Relaxed structures from a DFT study of Cd on Ga's site in free-standing monolayer GaS

They can include metastable forms and reference structures, such as a clean host or a free molecule. Learned potentials proposed many of the starting structures, and made any amorphous part.

A slab (CdGa71S72, charge -2, net moment 1 μB), relaxed in r2SCAN+rVV10:
144
Lattice="21.4627 0 0 -10.7314 18.5873 0 0 0 21" pbc="T T F"
S 0.002 2.091 8.075
S 7.149 2.064 8.132
S 10.734 2.062 8.138
S 14.317 2.064 8.134
S 5.364 5.155 8.133
S 8.945 5.161 8.128
S 12.52 5.161 8.127
S 16.101 5.156 8.134
S -3.575 8.256 8.123
S 0.001 8.261 8.136
S 3.578 8.257 8.124
S 7.156 8.259 8.139
S 10.732 8.257 8.127
S 14.31 8.258 8.138
S -5.366 11.357 8.122
S -1.785 11.357 8.128
S 1.79 11.357 8.13
S 5.37 11.359 8.123
S 8.949 11.361 8.133
S 12.518 11.36 8.133
S -3.573 14.452 8.134
S 0.002 14.453 8.129
S 3.579 14.454 8.135
S -8.917 17.538 8.073
S 8.921 17.538 8.075
S -1.788 17.552 8.122
S 1.794 17.553 8.123
S 3.56 2.053 8.202
S 17.906 2.053 8.204
S -1.787 5.155 8.166
S 1.789 5.156 8.166
S -7.158 14.457 8.163
S 7.162 14.458 8.166
S 10.734 14.475 8.202
S -5.369 17.554 8.164
S 5.374 17.556 8.166
Ga 7.158 -0.002 9.209
Ga 14.309 -0.001 9.211
Ga 5.366 3.095 9.227
Ga 8.933 3.097 9.207
Ga 12.531 3.099 9.208
Ga 16.098 3.096 9.23
Ga -3.577 6.195 9.211
Ga -0.001 6.197 9.229
Ga 3.58 6.194 9.211
Ga 7.152 6.183 9.208
Ga 10.733 6.194 9.201
Ga 14.31 6.183 9.209
Ga -5.353 9.297 9.203
Ga -1.798 9.292 9.209
Ga 1.798 9.291 9.208
Ga 5.355 9.298 9.204
Ga 8.952 9.298 9.208
Ga 12.512 9.296 9.208
Ga -7.152 12.386 9.209
Ga -3.58 12.378 9.207
Ga 0.002 12.389 9.202
Ga 3.581 12.381 9.209
Ga 7.157 12.387 9.211
Ga 10.734 12.389 9.228
Ga -5.362 15.483 9.226
Ga -1.783 15.493 9.206
Ga 1.785 15.493 9.208
Ga 5.366 15.486 9.228
Ga -10.729 18.584 9.18
Ga 0.001 18.571 9.203
Ga -1.738 3.079 9.258
Ga 1.74 3.078 9.257
Ga -8.931 15.537 9.255
Ga 8.936 15.538 9.257
Ga -7.192 18.55 9.255
Ga 7.195 18.552 9.258
Ga 8.935 3.099 11.639
Ga 12.53 3.1 11.641
Ga -3.582 6.21 11.646
Ga 3.587 6.209 11.646
Ga 7.154 6.183 11.64
Ga 10.734 6.194 11.641
Ga 14.308 6.183 11.64
Ga -5.354 9.297 11.636
Ga -1.798 9.295 11.641
Ga 1.798 9.295 11.642
Ga 5.356 9.297 11.637
Ga 8.953 9.297 11.641
Ga 12.513 9.295 11.64
Ga -7.142 12.375 11.644
Ga -3.578 12.377 11.639
Ga 0.002 12.389 11.64
Ga 3.578 12.379 11.641
Ga 7.148 12.376 11.646
Ga -1.78 15.492 11.64
Ga 1.782 15.491 11.641
Ga -3.558 18.584 11.643
Ga 0.001 18.573 11.635
Ga 3.563 18.584 11.646
Cd 0.002 -0.001 11.703
Ga -1.726 3.098 11.708
Ga 1.729 3.097 11.707
Ga 5.363 3.092 11.658
Ga 16.102 3.094 11.659
Ga 0 6.206 11.661
Ga 10.734 12.394 11.658
Ga -8.908 15.539 11.706
Ga -5.354 15.479 11.659
Ga 5.358 15.481 11.662
Ga 8.914 15.539 11.707
Ga -7.182 18.53 11.705
Ga 7.185 18.532 11.708
S 3.575 2.06 12.715
S 7.162 2.062 12.725
S 10.734 2.062 12.704
S 14.304 2.063 12.727
S 17.892 2.062 12.717
S -1.809 5.208 12.726
S 1.812 5.209 12.725
S 5.37 5.166 12.726
S 8.948 5.163 12.717
S 12.517 5.163 12.719
S 16.096 5.168 12.727
S -3.582 8.271 12.725
S 0.001 8.281 12.725
S 3.584 8.27 12.725
S 7.156 8.259 12.706
S 10.733 8.254 12.718
S 14.311 8.259 12.706
S -5.357 11.346 12.724
S 5.361 11.347 12.725
S -1.782 11.359 12.717
S 1.786 11.359 12.717
S 8.942 11.351 12.726
S 12.526 11.351 12.725
S -7.122 14.412 12.724
S -3.557 14.443 12.723
S 3.562 14.445 12.725
S 7.128 14.413 12.725
S 0.001 14.45 12.716
S 10.735 14.459 12.716
S -5.311 17.547 12.722
S 5.317 17.548 12.726
S -1.774 17.551 12.723
S 1.778 17.552 12.724
S 0.002 2.238 12.927
S -8.788 17.464 12.925
S 8.794 17.465 12.927

A slab (CdGa71S72, charge +1), relaxed in HSE06:
144
Lattice="21.5908 0 0 -10.7954 18.6982 0 0 0 21" pbc="T T F"
S 7.2 2.083 8.112
S 10.796 2.08 8.101
S 14.391 2.083 8.112
S -1.805 5.189 8.148
S 1.805 5.189 8.148
S 5.404 5.193 8.111
S 8.999 5.195 8.099
S 12.592 5.195 8.099
S 16.187 5.194 8.111
S -3.599 8.313 8.094
S 0 8.301 8.112
S 3.599 8.313 8.094
S 7.199 8.309 8.1
S 10.796 8.308 8.099
S 14.392 8.309 8.1
S -5.395 11.425 8.095
S -1.8 11.427 8.103
S 1.8 11.427 8.102
S 5.396 11.425 8.094
S 9 11.422 8.111
S 12.592 11.422 8.111
S -7.204 14.541 8.149
S -3.606 14.548 8.114
S 0 14.544 8.103
S 3.606 14.548 8.113
S 7.205 14.541 8.148
S -5.399 17.667 8.149
S -1.797 17.658 8.096
S 1.797 17.658 8.095
S 5.399 17.667 8.149
S 3.607 2.082 8.154
S 17.984 2.082 8.153
S 0 2.189 8.153
S 10.796 14.533 8.154
S -8.9 17.604 8.154
S 8.9 17.604 8.154
Ga 0 0 8.329
Ga 7.23 0.009 9.182
Ga 10.796 0.002 9.165
Ga 14.362 0.009 9.182
Ga 5.436 3.138 9.201
Ga 9.006 3.125 9.173
Ga 12.585 3.125 9.173
Ga 16.155 3.138 9.201
Ga 0 6.245 9.206
Ga 7.209 6.237 9.172
Ga 10.796 6.233 9.169
Ga 14.382 6.237 9.172
Ga 3.623 6.256 9.181
Ga 17.968 6.256 9.181
Ga 5.4 9.348 9.164
Ga 8.999 9.337 9.172
Ga 12.592 9.337 9.172
Ga 16.191 9.348 9.164
Ga -1.802 9.351 9.171
Ga 1.802 9.351 9.17
Ga 7.189 12.433 9.181
Ga 10.796 12.422 9.201
Ga 14.402 12.433 9.182
Ga -3.598 12.462 9.171
Ga 0 12.466 9.168
Ga 3.598 12.462 9.171
Ga -5.387 15.575 9.208
Ga -1.796 15.584 9.172
Ga 1.796 15.584 9.172
Ga 5.387 15.576 9.207
Ga 3.681 0.052 9.272
Ga 17.91 0.052 9.272
Ga 1.886 3.161 9.271
Ga 19.705 3.161 9.271
Ga 9.001 15.485 9.272
Ga 12.591 15.485 9.272
Ga 7.247 0.006 11.641
Ga 10.796 0.002 11.628
Ga 14.344 0.006 11.641
Ga 9.006 3.126 11.636
Ga 12.585 3.126 11.636
Ga 7.21 6.236 11.635
Ga 10.796 6.233 11.632
Ga 14.381 6.236 11.635
Ga 3.629 6.273 11.64
Ga 17.962 6.273 11.64
Ga -5.399 9.348 11.627
Ga 5.4 9.348 11.626
Ga 9 9.336 11.635
Ga 12.591 9.336 11.635
Ga -1.803 9.357 11.634
Ga 1.804 9.357 11.633
Ga 7.177 12.419 11.64
Ga 14.414 12.419 11.641
Ga -3.593 12.458 11.635
Ga 0 12.465 11.629
Ga 3.594 12.458 11.634
Ga -1.79 15.581 11.635
Ga 1.79 15.581 11.635
Ga 3.667 -0.001 11.732
Ga 17.924 -0.001 11.731
Ga 5.424 3.131 11.667
Ga 16.167 3.131 11.667
Ga -1.833 3.176 11.731
Ga 1.833 3.176 11.731
Ga 0 6.263 11.665
Ga 10.796 12.436 11.667
Ga -8.961 15.523 11.732
Ga 8.961 15.523 11.731
Ga -5.372 15.567 11.667
Ga 5.372 15.567 11.666
S 7.217 2.081 12.713
S 10.796 2.078 12.698
S 14.374 2.081 12.713
S 5.411 5.21 12.712
S 9.002 5.197 12.704
S 12.589 5.197 12.704
S 16.18 5.21 12.713
S -1.836 5.27 12.724
S 1.837 5.27 12.724
S -3.607 8.333 12.708
S 0 8.336 12.71
S 3.607 8.333 12.708
S 7.197 8.311 12.697
S 10.795 8.304 12.704
S 14.394 8.31 12.698
S -5.382 11.408 12.709
S -1.795 11.429 12.699
S 1.796 11.429 12.699
S 5.382 11.408 12.708
S 8.989 11.408 12.713
S 12.602 11.408 12.713
S -7.15 14.473 12.725
S -3.576 14.53 12.711
S 0 14.539 12.699
S 3.576 14.53 12.711
S 7.15 14.473 12.724
S -5.313 17.654 12.725
S -1.775 17.656 12.709
S 1.775 17.656 12.709
S 5.313 17.654 12.724
Cd 0 0 12.836
S 3.622 2.091 12.758
S 17.969 2.091 12.758
S 10.795 14.516 12.758
S 0 2.41 12.905
S -8.708 17.493 12.906
S 8.708 17.493 12.905

A slab (CdGa71S72, net moment 1 μB), relaxed in HSE06:
144
Lattice="21.5908 0 0 -10.7954 18.6982 0 0 0 21" pbc="T T F"
S 10.796 2.079 8.146
S 8.997 5.194 8.145
S 12.595 5.194 8.145
S -3.598 8.313 8.143
S 3.599 8.313 8.143
S 7.199 8.31 8.146
S 10.796 8.31 8.145
S 14.393 8.31 8.146
S -5.395 11.426 8.143
S -1.799 11.427 8.148
S 1.8 11.427 8.147
S 5.396 11.426 8.143
S 0.001 14.543 8.148
S -1.797 17.659 8.143
S 1.798 17.659 8.143
S 0.001 2.122 8.219
S 3.595 2.076 8.195
S 7.195 2.079 8.156
S 14.397 2.079 8.156
S 17.997 2.076 8.195
S -1.8 5.196 8.172
S 1.801 5.196 8.172
S 5.398 5.192 8.156
S 16.193 5.192 8.156
S 0.001 8.307 8.158
S 8.999 11.428 8.156
S 12.593 11.428 8.156
S -7.196 14.542 8.173
S -3.601 14.545 8.158
S 3.602 14.545 8.158
S 7.197 14.542 8.172
S 10.796 14.548 8.195
S -8.958 17.638 8.219
S 8.959 17.638 8.219
S -5.395 17.66 8.173
S 5.396 17.66 8.172
Ga 0 0 9.082
Ga 7.211 0.002 9.222
Ga 10.796 0.001 9.21
Ga 14.381 0.002 9.222
Ga 5.408 3.122 9.237
Ga 8.999 3.119 9.215
Ga 12.593 3.119 9.215
Ga 16.184 3.122 9.237
Ga -3.607 6.244 9.222
Ga 0.001 6.237 9.24
Ga 3.608 6.244 9.222
Ga 7.201 6.233 9.215
Ga 10.796 6.233 9.212
Ga 14.391 6.233 9.215
Ga -5.398 9.349 9.21
Ga 5.399 9.349 9.21
Ga 8.998 9.346 9.215
Ga 12.594 9.346 9.215
Ga -1.801 9.35 9.216
Ga 1.802 9.35 9.216
Ga -7.191 12.453 9.222
Ga -3.598 12.463 9.216
Ga 0.001 12.466 9.213
Ga 3.599 12.463 9.216
Ga 7.192 12.453 9.222
Ga 10.796 12.454 9.237
Ga -5.393 15.58 9.24
Ga -1.797 15.584 9.216
Ga 1.798 15.584 9.216
Ga 5.394 15.58 9.24
Ga 3.642 0.013 9.287
Ga 17.95 0.013 9.286
Ga 1.832 3.147 9.286
Ga 19.76 3.147 9.286
Ga 8.987 15.539 9.286
Ga 12.605 15.538 9.287
Ga 7.228 0 11.682
Ga 10.796 0.001 11.671
Ga 14.364 0 11.682
Ga 5.403 3.119 11.699
Ga 8.999 3.12 11.676
Ga 12.593 3.12 11.676
Ga 16.189 3.119 11.699
Ga -1.806 3.17 11.745
Ga 1.807 3.17 11.745
Ga 7.202 6.233 11.676
Ga 10.796 6.233 11.673
Ga 14.39 6.233 11.676
Ga -3.613 6.26 11.682
Ga 0.001 6.25 11.704
Ga 3.614 6.26 11.682
Ga -5.398 9.349 11.671
Ga 5.399 9.349 11.671
Ga 8.999 9.345 11.676
Ga 12.593 9.345 11.676
Ga -1.802 9.355 11.677
Ga 1.803 9.355 11.677
Ga -7.181 12.44 11.682
Ga 7.182 12.44 11.682
Ga -3.594 12.46 11.677
Ga 0.001 12.466 11.674
Ga 3.595 12.46 11.677
Ga 10.796 12.461 11.699
Ga -8.953 15.549 11.745
Ga 8.955 15.549 11.745
Ga -5.382 15.573 11.704
Ga -1.792 15.582 11.677
Ga 1.793 15.582 11.677
Ga 5.383 15.573 11.704
Ga -7.147 18.678 11.745
Ga 7.148 18.678 11.745
Cd 0.001 0 11.906
S 7.21 2.079 12.749
S 10.796 2.078 12.738
S 14.382 2.079 12.749
S 5.405 5.204 12.749
S 9 5.196 12.742
S 12.592 5.196 12.742
S 16.187 5.204 12.749
S -3.605 8.329 12.748
S 0.001 8.333 12.749
S 3.606 8.329 12.748
S 7.198 8.31 12.738
S 10.796 8.307 12.742
S 14.394 8.31 12.738
S -5.385 11.411 12.748
S -1.795 11.429 12.743
S 1.796 11.429 12.743
S 5.386 11.411 12.747
S 8.991 11.416 12.749
S 12.6 11.416 12.749
S -3.579 14.532 12.749
S 0.001 14.539 12.743
S 3.58 14.532 12.748
S -1.779 17.657 12.748
S 1.78 17.657 12.747
S 3.61 2.084 12.775
S 17.982 2.084 12.774
S -1.826 5.26 12.772
S 1.827 5.26 12.772
S -7.153 14.487 12.772
S 7.154 14.487 12.772
S 10.796 14.53 12.775
S -5.327 17.65 12.772
S 5.328 17.65 12.772
S 0.001 2.293 12.857
S -8.81 17.552 12.857
S 8.811 17.552 12.857

A slab (CdGa71S72, charge -1), relaxed in HSE06:
144
Lattice="21.5908 0 0 -10.7954 18.6982 0 0 0 21" pbc="T T F"
S 0 2.101 8.075
S 7.188 2.078 8.122
S 10.796 2.078 8.116
S 14.403 2.078 8.122
S 5.394 5.186 8.122
S 8.995 5.193 8.114
S 12.596 5.193 8.114
S 16.197 5.186 8.122
S -3.597 8.309 8.112
S 0 8.307 8.12
S 3.597 8.31 8.112
S 7.198 8.31 8.116
S 10.796 8.312 8.114
S 14.393 8.31 8.116
S -5.398 11.428 8.112
S -1.8 11.426 8.116
S 1.8 11.426 8.115
S 5.398 11.428 8.112
S 9.001 11.434 8.122
S 12.59 11.434 8.122
S -3.601 14.545 8.121
S 0 14.544 8.116
S 3.601 14.545 8.121
S -8.976 17.647 8.076
S 8.976 17.648 8.075
S -1.801 17.659 8.112
S 1.801 17.659 8.112
S 3.578 2.065 8.184
S 18.013 2.066 8.184
S -1.798 5.185 8.151
S 1.798 5.185 8.151
S -7.204 14.549 8.152
S 7.204 14.549 8.151
S 10.796 14.567 8.185
S -5.406 17.663 8.151
S 5.406 17.663 8.151
Ga 0 0 9.194
Ga 7.195 0 9.19
Ga 14.396 0 9.19
Ga -1.753 3.096 9.238
Ga 1.753 3.096 9.237
Ga 5.386 3.109 9.205
Ga 8.99 3.113 9.181
Ga 12.601 3.113 9.181
Ga 16.205 3.11 9.205
Ga -3.597 6.231 9.19
Ga 0 6.231 9.205
Ga 3.598 6.232 9.189
Ga 7.191 6.229 9.181
Ga 10.796 6.233 9.178
Ga 14.4 6.229 9.181
Ga -1.799 9.346 9.181
Ga 1.8 9.346 9.181
Ga -5.395 9.351 9.176
Ga 5.395 9.351 9.176
Ga 8.997 9.356 9.181
Ga 12.594 9.356 9.181
Ga -7.197 12.467 9.19
Ga -3.601 12.467 9.181
Ga 0 12.466 9.179
Ga 3.601 12.467 9.181
Ga 7.198 12.467 9.19
Ga 10.795 12.479 9.205
Ga -8.991 15.632 9.238
Ga -5.4 15.583 9.205
Ga -1.801 15.583 9.181
Ga 1.802 15.583 9.181
Ga 5.4 15.583 9.205
Ga 8.991 15.632 9.238
Ga -7.238 18.668 9.238
Ga 0 18.695 9.177
Ga 7.238 18.669 9.237
Ga 14.379 -0.002 11.647
Ga 8.991 3.115 11.642
Ga 12.6 3.115 11.642
Ga -3.604 6.247 11.647
Ga 3.604 6.247 11.646
Ga 7.193 6.229 11.642
Ga 10.795 6.233 11.638
Ga 14.398 6.229 11.642
Ga -5.395 9.351 11.637
Ga -1.8 9.351 11.643
Ga 1.8 9.351 11.643
Ga 5.395 9.351 11.637
Ga 8.997 9.354 11.642
Ga 12.594 9.354 11.642
Ga -7.188 12.453 11.647
Ga -3.597 12.464 11.643
Ga 0 12.465 11.639
Ga 3.597 12.464 11.643
Ga 7.188 12.453 11.647
Ga -1.797 15.582 11.643
Ga 1.797 15.582 11.643
Ga -3.583 18.696 11.647
Ga 0 18.695 11.637
Ga -1.742 3.12 11.713
Ga 1.742 3.12 11.712
Ga 5.384 3.108 11.662
Ga 16.207 3.108 11.662
Ga 0 6.242 11.666
Ga 10.795 12.482 11.662
Ga -8.964 15.63 11.714
Ga -5.389 15.577 11.667
Ga 5.389 15.577 11.666
Ga 8.965 15.63 11.713
Ga -7.222 18.647 11.714
Ga 7.222 18.647 11.713
Cd 0 0 11.751
S 3.594 2.075 12.717
S 7.203 2.078 12.715
S 10.796 2.077 12.701
S 14.388 2.078 12.715
S 17.997 2.075 12.717
S -1.821 5.243 12.722
S 1.822 5.243 12.722
S 5.401 5.199 12.715
S 8.998 5.195 12.704
S 12.593 5.195 12.704
S 16.19 5.199 12.715
S -3.603 8.325 12.711
S 0 8.331 12.716
S 3.604 8.325 12.711
S 7.197 8.311 12.701
S 10.795 8.308 12.705
S 14.394 8.311 12.701
S -5.387 11.415 12.712
S -1.796 11.428 12.706
S 1.797 11.428 12.706
S 5.388 11.415 12.711
S 8.993 11.421 12.716
S 12.598 11.421 12.716
S -7.165 14.499 12.723
S -3.58 14.533 12.716
S 0 14.54 12.706
S 3.581 14.533 12.716
S 7.165 14.499 12.723
S 10.795 14.548 12.718
S -5.344 17.654 12.723
S -1.784 17.657 12.712
S 1.784 17.657 12.711
S 5.344 17.654 12.723
S 0 2.269 12.925
S -8.831 17.564 12.925
S 8.831 17.564 12.925

A slab (CdGa71S72, charge +1), relaxed in rev-vdW-DF2:
144
Lattice="21.6599 0 0 -10.83 18.7581 0 0 0 21" pbc="T T F"
S 3.621 2.091 8.134
S 7.224 2.09 8.095
S 10.831 2.087 8.085
S 14.437 2.09 8.097
S 18.04 2.091 8.132
S -1.81 5.207 8.13
S 1.812 5.207 8.131
S 5.422 5.211 8.097
S 9.028 5.212 8.085
S 12.633 5.212 8.084
S 16.239 5.211 8.098
S -3.61 8.34 8.079
S 0.001 8.328 8.099
S 3.611 8.34 8.08
S 7.223 8.336 8.086
S 10.83 8.334 8.084
S 14.439 8.336 8.085
S -5.412 11.461 8.078
S -1.804 11.463 8.087
S 1.806 11.463 8.087
S 5.413 11.461 8.08
S 9.028 11.457 8.096
S 12.633 11.457 8.095
S -7.226 14.586 8.128
S -3.617 14.594 8.096
S 0.001 14.59 8.086
S 3.618 14.593 8.097
S 7.227 14.586 8.129
S 10.831 14.577 8.133
S -5.415 17.723 8.129
S -1.801 17.715 8.078
S 1.803 17.715 8.078
S 5.416 17.723 8.128
S 0 2.202 8.159
S -8.923 17.657 8.154
S 8.924 17.657 8.156
Ga 0 0 8.408
Ga 7.253 0.009 9.19
Ga 10.83 0.002 9.174
Ga 14.408 0.008 9.191
Ga 5.454 3.148 9.211
Ga 9.036 3.135 9.183
Ga 12.625 3.135 9.183
Ga 16.208 3.148 9.211
Ga 0.001 6.265 9.217
Ga 3.634 6.277 9.192
Ga 7.233 6.257 9.184
Ga 10.831 6.253 9.18
Ga 14.428 6.258 9.184
Ga 18.027 6.277 9.192
Ga -1.807 9.381 9.182
Ga 1.809 9.381 9.183
Ga 5.418 9.378 9.176
Ga 9.028 9.366 9.184
Ga 12.633 9.366 9.183
Ga 16.243 9.378 9.175
Ga -3.609 12.502 9.181
Ga 0.001 12.505 9.179
Ga 3.61 12.501 9.182
Ga 7.212 12.473 9.191
Ga 10.831 12.461 9.21
Ga 14.449 12.473 9.19
Ga -5.404 15.625 9.214
Ga -1.801 15.633 9.18
Ga 1.802 15.633 9.181
Ga 5.405 15.626 9.215
Ga 3.698 0.056 9.283
Ga 17.961 0.057 9.282
Ga 1.9 3.175 9.284
Ga 19.761 3.176 9.283
Ga 9.03 15.526 9.282
Ga 12.632 15.527 9.282
Ga 7.271 0.006 11.647
Ga 10.831 0.002 11.635
Ga 14.39 0.005 11.648
Ga 9.035 3.135 11.644
Ga 12.625 3.136 11.644
Ga 3.641 6.293 11.65
Ga 7.234 6.256 11.645
Ga 10.83 6.252 11.642
Ga 14.427 6.256 11.645
Ga 18.021 6.293 11.65
Ga -1.809 9.387 11.643
Ga 1.81 9.387 11.644
Ga 5.417 9.377 11.637
Ga 9.029 9.365 11.645
Ga 12.632 9.365 11.644
Ga 16.243 9.377 11.636
Ga -3.605 12.497 11.642
Ga 0 12.505 11.638
Ga 3.605 12.497 11.643
Ga 7.2 12.458 11.649
Ga 14.46 12.458 11.647
Ga -1.796 15.631 11.642
Ga 1.796 15.631 11.642
Ga 3.683 0.003 11.738
Ga 17.975 0.003 11.737
Ga 5.441 3.14 11.676
Ga 16.22 3.14 11.675
Ga 1.846 3.188 11.739
Ga 19.814 3.189 11.738
Ga 0 6.281 11.675
Ga 10.83 12.476 11.674
Ga -5.39 15.617 11.672
Ga 5.39 15.617 11.673
Ga 8.991 15.565 11.737
Ga 12.67 15.566 11.737
Cd 0.004 -0.002 12.688
S 7.24 2.086 12.747
S 10.83 2.083 12.733
S 14.42 2.087 12.747
S 5.428 5.225 12.748
S 9.031 5.213 12.74
S 12.63 5.213 12.74
S 16.233 5.226 12.747
S 7.22 8.337 12.735
S 10.831 8.33 12.74
S 14.441 8.337 12.734
S -3.619 8.359 12.744
S 0 8.361 12.745
S 3.619 8.36 12.745
S -5.399 11.444 12.742
S 5.4 11.444 12.744
S 9.018 11.444 12.747
S 12.643 11.445 12.746
S -1.801 11.465 12.734
S 1.801 11.465 12.735
S -3.588 14.577 12.743
S 0 14.585 12.734
S 3.589 14.577 12.744
S -1.78 17.712 12.742
S 1.781 17.712 12.743
S 3.635 2.097 12.797
S 18.025 2.098 12.797
S -1.842 5.286 12.762
S 1.843 5.287 12.761
S -7.172 14.517 12.759
S 7.173 14.519 12.76
S 10.83 14.561 12.795
S -5.329 17.71 12.758
S 5.331 17.71 12.761
S 0 2.41 12.917
S -8.738 17.55 12.922
S 8.744 17.553 12.915

A slab (CdGa71S72, net moment 1 μB), relaxed in rev-vdW-DF2:
144
Lattice="21.6599 0 0 -10.83 18.7581 0 0 0 21" pbc="T T F"
S 7.218 2.085 8.136
S 10.83 2.086 8.126
S 14.443 2.085 8.137
S 5.415 5.208 8.136
S 9.026 5.211 8.126
S 12.635 5.21 8.126
S 16.245 5.208 8.137
S -3.61 8.338 8.125
S 0 8.333 8.138
S 3.61 8.338 8.125
S 7.222 8.336 8.126
S 10.83 8.336 8.126
S 14.439 8.336 8.126
S -5.413 11.462 8.124
S -1.805 11.463 8.127
S 1.805 11.463 8.128
S 5.414 11.462 8.124
S 9.027 11.464 8.136
S 12.633 11.464 8.136
S -7.218 14.587 8.149
S -3.613 14.591 8.138
S 0 14.589 8.127
S 3.614 14.591 8.138
S -5.412 17.716 8.15
S -1.803 17.715 8.124
S 1.804 17.715 8.125
S 0 2.126 8.202
S 3.606 2.082 8.177
S 18.055 2.081 8.179
S -1.806 5.212 8.152
S 1.806 5.213 8.151
S 7.219 14.588 8.151
S 10.83 14.594 8.177
S -8.987 17.694 8.198
S 5.413 17.716 8.151
S 8.989 17.695 8.202
Ga 0.002 -0.001 9.134
Ga 7.233 0.002 9.227
Ga 10.83 0.001 9.216
Ga 14.428 0.001 9.229
Ga 5.425 3.132 9.243
Ga 9.027 3.128 9.221
Ga 12.633 3.128 9.221
Ga 16.236 3.132 9.244
Ga -3.617 6.262 9.229
Ga 0 6.256 9.246
Ga 3.618 6.263 9.228
Ga 7.223 6.253 9.221
Ga 10.83 6.252 9.218
Ga 14.437 6.253 9.221
Ga -5.416 9.378 9.216
Ga -1.807 9.38 9.222
Ga 1.807 9.38 9.222
Ga 5.416 9.378 9.216
Ga 9.026 9.376 9.221
Ga 12.634 9.376 9.221
Ga -7.215 12.494 9.227
Ga -3.61 12.503 9.221
Ga 0 12.505 9.219
Ga 3.61 12.503 9.222
Ga 7.215 12.494 9.228
Ga 10.83 12.494 9.242
Ga -5.412 15.63 9.244
Ga -1.803 15.633 9.221
Ga 1.803 15.633 9.222
Ga 5.412 15.63 9.245
Ga 3.651 0.009 9.289
Ga 18.01 0.009 9.292
Ga 1.833 3.157 9.29
Ga 19.827 3.157 9.292
Ga 9.013 15.592 9.29
Ga 12.648 15.592 9.289
Ga 7.248 -0.001 11.686
Ga 10.83 0.001 11.675
Ga 14.412 -0.001 11.687
Ga 5.42 3.129 11.702
Ga 9.028 3.13 11.68
Ga 12.633 3.13 11.681
Ga 16.241 3.129 11.703
Ga 1.811 3.177 11.748
Ga -3.623 6.277 11.687
Ga 0 6.269 11.708
Ga 3.624 6.277 11.687
Ga 7.224 6.253 11.68
Ga 10.83 6.253 11.678
Ga 14.436 6.253 11.681
Ga -5.416 9.379 11.675
Ga -1.808 9.385 11.682
Ga 1.808 9.385 11.682
Ga 5.416 9.378 11.675
Ga 9.027 9.375 11.68
Ga 12.634 9.375 11.68
Ga -7.205 12.482 11.686
Ga -3.606 12.5 11.681
Ga 0 12.505 11.678
Ga 3.607 12.5 11.682
Ga 7.206 12.481 11.687
Ga 10.83 12.5 11.702
Ga -8.983 15.602 11.747
Ga -5.401 15.623 11.706
Ga -1.798 15.631 11.681
Ga 1.798 15.631 11.682
Ga 5.401 15.623 11.707
Ga 8.984 15.601 11.749
Ga -7.173 18.737 11.747
Cd 21.656 0.003 11.832
Ga -1.809 3.177 11.751
Ga 7.174 18.736 11.751
S 3.621 2.09 12.802
S 7.232 2.085 12.779
S 10.83 2.084 12.769
S 14.428 2.085 12.78
S 18.04 2.09 12.804
S 5.422 5.22 12.779
S 9.028 5.212 12.772
S 12.632 5.212 12.773
S 16.238 5.22 12.78
S -1.831 5.274 12.804
S 1.831 5.274 12.803
S 7.22 8.337 12.769
S 10.83 8.333 12.772
S 14.44 8.337 12.769
S -3.617 8.355 12.777
S 0 8.358 12.779
S 3.617 8.354 12.777
S -5.403 11.448 12.777
S 5.403 11.448 12.777
S -1.802 11.465 12.773
S 1.802 11.465 12.773
S 9.02 11.452 12.779
S 12.641 11.452 12.779
S -7.178 14.536 12.802
S 7.178 14.535 12.803
S -3.592 14.579 12.778
S 0 14.586 12.773
S 3.591 14.579 12.779
S 10.831 14.577 12.802
S -5.348 17.706 12.802
S -1.786 17.713 12.777
S 1.786 17.713 12.777
S 5.347 17.706 12.804
S 0.001 2.281 12.876
S -8.857 17.619 12.87
S 8.855 17.617 12.876
